Relaxed crystal structures

LiNbO2F2 (P21), relaxed in r2SCANh:
{"group": "P2_1", "cell": {"a": 5.566, "b": 4.767, "c": 5.539, "beta": 112.87}, "sites": [["Li", "2a", 0.4974, 0, 0.2301], ["Nb", "2a", -0.0237, 0.0298, 0.7375], ["O", "2a", 0.8681, 0.2873, 0.9206], ["O", "2a", 0.1292, 0.7024, 0.5834], ["F", "2a", 0.337, 0.1801, 0.8778], ["F", "2a", 0.656, 0.8065, 0.6193]]}

LiNbO2F2 (Pc), relaxed in r2SCANh:
{"group": "Pc", "cell": {"a": 5.583, "b": 4.76, "c": 5.566, "beta": 113.2}, "sites": [["Li", "2a", 0, 0.2473, 0], ["Nb", "2a", 0.4885, 0.2569, 0.5277], ["O", "2a", 0.3582, 0.4535, 0.1588], ["O", "2a", 0.6166, 0.0378, 0.8203], ["F", "2a", 0.1489, 0.0648, 0.3608], ["F", "2a", 0.8315, 0.4359, 0.6236]]}

NaNbO2F2 (P21), relaxed in r2SCANh:
{"group": "P2_1", "cell": {"a": 5.891, "b": 5.041, "c": 5.56, "beta": 107.52}, "sites": [["Na", "2a", 0.5018, 0, 0.2423], ["Nb", "2a", 0.9831, 0.0309, 0.742], ["O", "2a", 0.8971, 0.271, 0.9467], ["O", "2a", 0.1011, 0.7169, 0.5551], ["F", "2a", 0.3192, 0.1443, 0.849], ["F", "2a", 0.6758, 0.8437, 0.6449]]}

KNbO2F2 (Pbcm), relaxed in r2SCANh:
{"group": "Pbcm", "cell": {"a": 4.012, "b": 12.253, "c": 7.557}, "sites": [["K", "4d", 0.2256, 0.0197, 0.25], ["Nb", "4c", 0.6828, 0.25, 0], ["O", "4c", 0.2379, 0.25, 0], ["O", "4d", 0.2552, 0.7819, 0.25], ["F", "8e", 0.2674, 0.5923, 0.0514]]}

NaNb3O5F6 (P6322), relaxed in r2SCANh:
{"group": "P6_322", "cell": {"a": 6.212, "c": 13.672}, "sites": [["Na", "2c", "1/3", "2/3", 0.25], ["Nb", "6g", 0.3593, 0, 0], ["O", "6g", 0.7562, 0, 0], ["O", "4f", "1/3", "2/3", -0.0189], ["F", "12i", 0.3805, -0.0406, 0.1369]]}

KNb3O5F6 (P6322), relaxed in r2SCANh:
{"group": "P6_322", "cell": {"a": 6.233, "c": 15.371}, "sites": [["K", "2c", "1/3", "2/3", 0.25], ["Nb", "6g", 0.3575, 0, 0], ["O", "6g", 0.7577, 0, 0], ["O", "4f", "1/3", "2/3", -0.0096], ["F", "12i", 0.3864, -0.0232, 0.1224]]}

NaNb3O5F6 (C2/c), relaxed in r2SCANh:
{"group": "C2/c", "cell": {"a": 11.157, "b": 6.086, "c": 13.921, "beta": 105.67}, "sites": [["Na", "4d", 0.25, 0.25, 0.5], ["Nb", "4e", 0, 0.136, 0.25], ["Nb", "8f", 0.1741, 0.5894, 0.2491], ["O", "4e", 0, 0.4849, 0.25], ["O", "8f", 0.1103, 0.8677, 0.2465], ["O", "8f", 0.1636, 0.2517, 0.2368], ["F", "8f", 0.0651, 0.141, 0.3911], ["F", "8f", 0.2353, 0.5344, 0.3885], ["F", "8f", 0.1636, 0.5736, 0.1105]]}

NaTaNb2O5F6 (C2/c), relaxed in r2SCANh:
{"group": "C2/c", "cell": {"a": 11.172, "b": 6.077, "c": 13.944, "beta": 105.75}, "sites": [["Na", "4d", 0.25, 0.25, 0.5], ["Ta", "4e", 0, 0.1374, 0.25], ["Nb", "8f", 0.1742, 0.5909, 0.2492], ["O", "4e", 0, 0.4846, 0.25], ["O", "8f", 0.11, 0.8692, 0.2468], ["O", "8f", 0.1639, 0.2528, 0.2367], ["F", "8f", 0.0652, 0.1418, 0.3913], ["F", "8f", 0.2353, 0.5352, 0.3884], ["F", "8f", 0.1629, 0.5758, 0.1106]]}

K4TaNb3O8F8 (P2/c), relaxed in r2SCANh:
{"group": "P2/c", "cell": {"a": 15.142, "b": 3.984, "c": 12.269, "beta": 89.97}, "sites": [["K", "4g", 0.1257, 0.2282, 0.0196], ["K", "4g", 0.6248, 0.2263, 0.0185], ["Ta", "2e", 0, 0.6982, 0.25], ["Nb", "2f", 0.5, 0.6854, 0.25], ["Nb", "4g", 0.2502, 0.6855, 0.2504], ["O", "2e", 0, 0.2366, 0.25], ["O", "2f", 0.5, 0.2366, 0.25], ["O", "4g", 0.2503, 0.2367, 0.2502], ["O", "4g", 0.1254, 0.2561, 0.7821], ["O", "4g", 0.6249, 0.2557, 0.7821], ["F", "4g", 0.0255, 0.265, 0.5929], ["F", "4g", 0.2244, 0.2666, 0.5926], ["F", "4g", 0.5259, 0.2671, 0.5924], ["F", "4g", 0.724, 0.2671, 0.5921]]}

LiNb3O5F6 (C2/c), relaxed in r2SCANh:
{"group": "C2/c", "cell": {"a": 11.054, "b": 6.073, "c": 12.77, "beta": 106.95}, "sites": [["Li", "4d", 0.25, 0.25, 0.5], ["Nb", "4e", 0, 0.1315, 0.25], ["Nb", "8f", 0.1757, 0.5837, 0.2489], ["O", "4e", 0, 0.4853, 0.25], ["O", "8f", 0.1121, 0.8665, 0.246], ["O", "8f", 0.1594, 0.2502, 0.2253], ["F", "8f", 0.0792, 0.1482, 0.4036], ["F", "8f", 0.2377, 0.5142, 0.4007], ["F", "8f", 0.169, 0.5841, 0.0981]]}

KNb3O6(SeO3)2 (R32), relaxed in r2SCANh:
{"group": "R32", "cell": {"a": 7.363, "c": 17.52}, "sites": [["K", "3a", 0, 0, 0], ["Nb", "9e", 0.5334, 0, 0.5], ["Se", "6c", 0, 0, 0.3215], ["O", "18f", 0.2081, -0.2202, -0.0547], ["O", "18f", 0.1283, -0.1177, 0.1428]]}

KNaNb2O4F4 (Pnma), relaxed in r2SCANh:
{"group": "Pnma", "cell": {"a": 11.775, "b": 7.445, "c": 7.803}, "sites": [["K", "4c", 0.0236, 0.25, 0.1061], ["Na", "4c", 0.0058, 0.25, 0.605], ["Nb", "8d", 0.2465, 0.0017, 0.3371], ["O", "4c", 0.2897, 0.25, 0.3775], ["O", "4c", 0.2966, 0.25, 0.8563], ["O", "8d", 0.2208, 0.0243, 0.1115], ["F", "8d", 0.0897, 0.062, 0.4037], ["F", "8d", 0.0909, 0.0637, 0.8184]]}

K3NaNb4O8F8 (P21/m), relaxed in r2SCANh:
{"group": "P2_1/m", "cell": {"a": 12.065, "b": 7.489, "c": 7.898, "beta": 89.65}, "sites": [["K", "2e", 0.0294, 0.25, 0.1121], ["Na", "2e", 0.0058, 0.25, 0.6086], ["K", "2e", 0.4719, 0.75, 0.6119], ["K", "2e", 0.4975, 0.75, 0.1098], ["Nb", "4f", 0.2427, 0.0023, 0.3429], ["Nb", "4f", 0.241, -0.0032, 0.8399], ["O", "2e", 0.2815, 0.25, 0.3846], ["O", "2e", 0.274, 0.25, 0.8564], ["O", "2e", 0.1999, 0.75, 0.8848], ["O", "2e", 0.204, 0.75, 0.3582], ["O", "4f", 0.2258, 0.0215, 0.118], ["O", "4f", 0.2621, -0.0253, 0.6169], ["F", "4f", 0.0874, 0.0598, 0.4007], ["F", "4f", 0.0815, 0.0596, 0.8314], ["F", "4f", 0.3984, -0.0569, 0.8876], ["F", "4f", 0.4035, -0.0536, 0.343]]}

K7NaNb8O16F16 (Pm), relaxed in r2SCANh:
{"group": "Pm", "cell": {"a": 12.165, "b": 7.531, "c": 7.96, "beta": 89.53}, "sites": [["K", "1a", 0.025, 0, 0.112], ["Na", "1a", 0.0018, 0, 0.6164], ["K", "1a", 0.5123, 0, 0.3879], ["K", "1a", 0.5098, 0, 0.8889], ["K", "1b", 0.9727, 0.5, 0.8812], ["K", "1b", 0.9746, 0.5, 0.3905], ["K", "1b", 0.4598, 0.5, 0.6096], ["K", "1b", 0.4904, 0.5, 0.1115], ["Nb", "2c", 0.2383, 0.7524, 0.3435], ["Nb", "2c", 0.241, 0.7491, 0.8417], ["Nb", "2c", 0.7449, 0.7488, 0.6573], ["Nb", "2c", 0.7506, 0.7535, 0.1574], ["O", "1a", 0.2774, 0, 0.3791], ["O", "1a", 0.2751, 0, 0.8664], ["O", "1b", 0.2044, 0.5, 0.8805], ["O", "1b", 0.2056, 0.5, 0.3662], ["O", "1b", 0.7187, 0.5, 0.6099], ["O", "1b", 0.7209, 0.5, 0.1435], ["O", "1a", 0.7866, 0, 0.111], ["O", "1a", 0.7758, 0, 0.6417], ["O", "2c", 0.2207, 0.7656, 0.1208], ["O", "2c", 0.2586, 0.7342, 0.6195], ["O", "2c", 0.7454, 0.7329, 0.8815], ["O", "2c", 0.7469, 0.7685, 0.3812], ["F", "2c", 0.0841, 0.8118, 0.4019], ["F", "2c", 0.0829, 0.8103, 0.8363], ["F", "2c", 0.3976, 0.6965, 0.8873], ["F", "2c", 0.3975, 0.6972, 0.344], ["F", "2c", 0.9051, 0.7103, 0.6302], ["F", "2c", 0.9097, 0.6999, 0.1351], ["F", "2c", 0.5921, 0.8056, 0.1321], ["F", "2c", 0.5849, 0.7962, 0.6366]]}

K7NaNb8O16F16 (P1), relaxed in r2SCANh:
{"group": "P1", "cell": {"a": 8.163, "b": 11.679, "c": 7.911, "alpha": 89.95, "beta": 104.5, "gamma": 90.34}, "sites": [["Na", "1a", 0.1051, 0.1192, 0.3943], ["K", "1a", 0.1399, 0.6175, 0.4077], ["K", "1a", 0.8267, 0.3783, 0.0877], ["K", "1a", 0.8532, 0.8643, 0.0937], ["K", "1a", 0.8524, 0.3612, 0.5915], ["K", "1a", 0.8579, 0.8798, 0.5932], ["K", "1a", 0.1557, 0.1222, 0.9104], ["K", "1a", 0.1414, 0.6172, 0.9059], ["Nb", "1a", 0.3463, 0.3728, 0.1864], ["Nb", "1a", 0.3441, 0.8842, 0.1848], ["Nb", "1a", 0.6584, 0.131, 0.3151], ["Nb", "1a", 0.6378, 0.6302, 0.3091], ["Nb", "1a", 0.6602, 0.1301, 0.8155], ["Nb", "1a", 0.6445, 0.6294, 0.816], ["Nb", "1a", 0.3497, 0.3751, 0.6856], ["Nb", "1a", 0.348, 0.882, 0.6853], ["O", "1a", 0.3166, 0.357, 0.954], ["O", "1a", 0.3097, 0.8979, 0.9516], ["O", "1a", 0.6888, 0.1307, 0.5495], ["O", "1a", 0.6293, 0.6324, 0.5337], ["O", "1a", 0.6672, 0.132, 0.0444], ["O", "1a", 0.689, 0.6277, 0.0504], ["O", "1a", 0.3452, 0.3925, 0.4598], ["O", "1a", 0.3463, 0.8677, 0.4597], ["O", "1a", 0.4942, 0.0135, 0.7442], ["O", "1a", 0.4743, 0.5137, 0.7698], ["O", "1a", 0.5285, 0.2672, 0.7518], ["O", "1a", 0.5081, 0.765, 0.7775], ["O", "1a", 0.4704, 0.5159, 0.2185], ["O", "1a", 0.4893, 1.0161, 0.2526], ["O", "1a", 0.5326, 0.2707, 0.263], ["O", "1a", 0.5097, 0.7667, 0.2275], ["F", "1a", 0.1875, 0.2456, 0.2036], ["F", "1a", 0.162, 0.7642, 0.1624], ["F", "1a", 0.8389, 0.0128, 0.3286], ["F", "1a", 0.8185, 0.5109, 0.3481], ["F", "1a", 0.8673, 0.2318, 0.8542], ["F", "1a", 0.8474, 0.7305, 0.8244], ["F", "1a", 0.1403, 0.4706, 0.6613], ["F", "1a", 0.1515, 0.9921, 0.6307], ["F", "1a", 0.1349, 0.4679, 0.1559], ["F", "1a", 0.1489, 0.9875, 0.1907], ["F", "1a", 0.8681, 0.2288, 0.3349], ["F", "1a", 0.8467, 0.7298, 0.354], ["F", "1a", 0.8432, 0.0125, 0.846], ["F", "1a", 0.8208, 0.5109, 0.8157], ["F", "1a", 0.178, 0.2484, 0.6375], ["F", "1a", 0.1605, 0.7676, 0.6666]]}
